Relaxed point defects in NaSiCa4S4 (Pban)

Each is one defect in a periodic cell, named by the atoms that it adds and removes. Nearby atoms may have rearranged, and its site needn't be the most stable one. Unless it was free, the lattice is the bulk crystal's, which may come from another functional.

One S vacancy (Ca64Na16S63Si16), relaxed in r2SCAN:
159
Lattice="11.4507 0 0 5.7253 -11.3619 0 0 0 -28.3955" pbc="T T T"
Si 9.191 -9.366 -27.513
Si 14.908 -9.344 -27.46
Si 5.116 -7.68 -27.464
Si 10.841 -7.685 -27.515
Si 2.256 -3.683 -27.513
Si 7.982 -3.671 -27.503
Si 6.325 -2.001 -27.505
Si 12.05 -2.011 -27.522
Na 12.079 -10.321 -26.867
Na 7.946 -6.737 -26.853
Na 13.661 -6.711 -26.863
Na 5.081 -4.634 -26.863
Na 10.808 -4.638 -26.866
Na 3.47 -1.032 -26.862
Na 9.244 -1.024 -26.856
Na 6.296 -10.271 -26.66
S 11.554 -10.002 -24.152
Ca 8.74 -9.879 -24.174
Ca 14.387 -9.876 -24.169
Ca 11.359 -7.158 -24.153
Ca 5.624 -7.141 -24.162
S 8.492 -7.05 -24.151
S 14.217 -7.037 -24.153
S 5.633 -4.322 -24.152
S 11.358 -4.326 -24.155
Ca 2.772 -4.2 -24.154
Ca 8.492 -4.2 -24.154
Ca 5.823 -1.488 -24.158
Ca 11.547 -1.524 -24.179
S 2.951 -1.356 -24.154
S 8.688 -1.358 -24.151
Ca 5.753 -9.953 -21.316
Ca 11.485 -9.96 -21.319
S 8.608 -9.923 -21.341
S 14.351 -9.923 -21.332
S 5.692 -7.123 -21.331
Ca 8.553 -7.084 -21.326
S 11.416 -7.121 -21.323
Ca 14.281 -7.084 -21.326
Ca 5.692 -4.276 -21.32
Ca 11.417 -4.278 -21.322
S 2.828 -4.241 -21.323
S 8.555 -4.242 -21.323
Ca 2.894 -1.401 -21.328
S 5.758 -1.437 -21.324
Ca 8.621 -1.401 -21.328
S 11.485 -1.424 -21.344
S 5.735 -9.945 -18.483
Ca 8.598 -9.936 -18.477
S 11.459 -9.946 -18.476
Ca 14.322 -9.936 -18.476
Ca 5.714 -7.103 -18.475
S 8.576 -7.096 -18.475
Ca 11.439 -7.104 -18.474
S 14.302 -7.096 -18.475
Ca 2.851 -4.255 -18.475
S 5.714 -4.265 -18.474
Ca 8.577 -4.255 -18.474
S 11.439 -4.262 -18.476
S 2.872 -1.413 -18.476
Ca 5.736 -1.425 -18.475
S 8.6 -1.414 -18.476
Ca 11.461 -1.424 -18.478
Ca 5.727 -9.942 -15.626
S 8.589 -9.94 -15.629
Ca 11.452 -9.942 -15.624
S 14.316 -9.94 -15.628
S 5.722 -7.102 -15.627
Ca 8.585 -7.1 -15.625
S 11.448 -7.101 -15.627
Ca 14.31 -7.099 -15.625
S 2.86 -4.259 -15.627
Ca 5.723 -4.261 -15.624
S 8.585 -4.259 -15.627
Ca 11.448 -4.26 -15.625
Ca 2.865 -1.418 -15.626
S 5.728 -1.42 -15.627
Ca 8.59 -1.419 -15.626
S 11.453 -1.419 -15.629
S 5.723 -9.94 -12.778
Ca 8.585 -9.942 -12.776
S 11.448 -9.94 -12.777
Ca 14.311 -9.942 -12.776
Ca 5.728 -7.1 -12.776
S 8.591 -7.102 -12.777
Ca 11.453 -7.1 -12.776
S 14.316 -7.102 -12.778
Ca 2.865 -4.261 -12.776
S 5.728 -4.259 -12.777
Ca 8.591 -4.261 -12.776
S 11.453 -4.259 -12.778
S 2.86 -1.421 -12.778
Ca 5.723 -1.419 -12.776
S 8.586 -1.421 -12.778
Ca 11.448 -1.419 -12.777
Ca 5.715 -9.937 -9.926
S 8.578 -9.947 -9.928
Ca 11.44 -9.937 -9.926
S 14.303 -9.947 -9.928
S 5.737 -7.096 -9.929
Ca 8.599 -7.106 -9.926
S 11.462 -7.096 -9.929
Ca 14.324 -7.106 -9.927
S 2.874 -4.265 -9.93
Ca 5.737 -4.256 -9.927
S 8.6 -4.266 -9.929
Ca 11.462 -4.256 -9.927
Ca 2.852 -1.424 -9.927
S 5.715 -1.415 -9.929
Ca 8.578 -1.425 -9.927
S 11.44 -1.415 -9.929
Ca 8.556 -9.96 -7.072
Ca 14.281 -9.96 -7.075
S 5.693 -9.924 -7.076
S 11.419 -9.924 -7.076
Ca 5.759 -7.084 -7.075
S 8.621 -7.12 -7.076
Ca 11.484 -7.084 -7.077
S 14.347 -7.12 -7.08
Ca 2.897 -4.278 -7.079
Ca 8.623 -4.279 -7.076
S 5.76 -4.243 -7.079
S 11.485 -4.243 -7.078
S 2.831 -1.438 -7.078
Ca 5.693 -1.403 -7.076
S 8.556 -1.438 -7.078
Ca 11.418 -1.403 -7.076
Ca 14.406 -7.161 -4.252
S 8.496 -10.003 -4.233
S 14.227 -10 -4.237
Ca 5.634 -9.881 -4.246
Ca 11.359 -9.88 -4.242
Ca 8.682 -7.164 -4.244
S 5.817 -7.045 -4.237
S 11.542 -7.043 -4.246
S 2.958 -4.32 -4.249
S 8.68 -4.32 -4.242
Ca 5.821 -4.201 -4.248
Ca 11.547 -4.201 -4.244
Ca 2.771 -1.483 -4.247
Ca 8.495 -1.481 -4.247
S 5.636 -1.362 -4.242
S 11.36 -1.361 -4.241
Na 7.931 -10.333 -1.506
Na 13.692 -10.304 -1.521
Na 6.349 -6.743 -1.522
Na 12.095 -6.732 -1.538
Na 3.499 -4.643 -1.541
Na 9.22 -4.637 -1.531
Na 10.819 -1.051 -1.533
Na 5.089 -1.041 -1.533
Si 10.847 -9.353 -0.886
Si 9.184 -7.69 -0.877
Si 14.931 -7.685 -0.857
Si 6.333 -3.673 -0.874
Si 12.061 -3.698 -0.886
Si 2.256 -2.017 -0.883
Si 7.985 -1.997 -0.867
Si 5.128 -9.375 -0.802
